Relaxed structures from a DFT study of the gas-phase abstraction Pt(acac)2 + H → Pt(CH3C(O)CHC(CH2)O)(acac) + H2; acac: acetylacetonate

They can include metastable forms and fragments. Learned potentials proposed many of the starting structures.

A free molecule (10 C, 13 H, 4 O and 1 Pt atoms, doublet), relaxed in ωB97X-D3(BJ):
28
pbc="F F F"
Pt -0.102 -0.019 0.128
C -2.793 -0.921 3.228
H -3.448 -1.728 3.562
H -2.729 0.005 3.802
C -2.007 -1.059 2.036
O -1.268 -0.048 1.731
C -2.106 -2.271 1.308
H -2.782 -3.027 1.708
C -1.422 -2.593 0.125
C -1.64 -3.936 -0.527
H -1.996 -3.782 -1.557
H -2.363 -4.554 0.021
H -0.677 -4.466 -0.589
O -0.595 -1.843 -0.49
C 1.449 3.892 0.763
H 0.488 4.425 0.824
H 2.174 4.505 0.212
H 1.805 3.739 1.793
C 1.225 2.547 0.116
O 0.397 1.807 0.74
C 1.909 2.223 -1.068
H 2.585 2.977 -1.469
C 1.803 1.018 -1.784
C 2.61 0.825 -3.044
H 3.227 1.701 -3.283
H 1.925 0.618 -3.88
H 3.257 -0.057 -2.924
O 1.072 0.02 -1.48

The reactants' complex (10 C, 15 H, 4 O and 1 Pt atoms, doublet), relaxed in ωB97X-D3(BJ):
30
pbc="F F F"
Pt -0.008 0.004 -0.006
C -1.556 -3.913 -0.656
H -0.587 -4.432 -0.709
H -2.273 -4.531 -0.102
H -1.91 -3.774 -1.689
C -1.349 -2.562 -0.02
O -0.544 -1.81 -0.659
C -2.031 -2.241 1.166
H -2.683 -3.009 1.581
C -1.999 -1.007 1.838
C -2.853 -0.802 3.063
H -3.502 0.073 2.907
H -3.469 -1.68 3.295
H -2.198 -0.577 3.918
O -1.305 0.012 1.518
C 1.451 3.966 0.576
H 2.19 4.573 0.037
H 1.773 3.837 1.62
H 0.484 4.49 0.592
C 1.263 2.605 -0.046
O 0.388 1.889 0.539
C 2.022 2.245 -1.173
H 2.733 2.983 -1.543
C 1.913 1.049 -1.903
C 2.75 0.853 -3.142
H 2.085 0.664 -3.998
H 3.388 1.72 -3.357
H 3.377 -0.042 -3.009
O 1.15 0.065 -1.637
H 1.296 -0.649 0.998
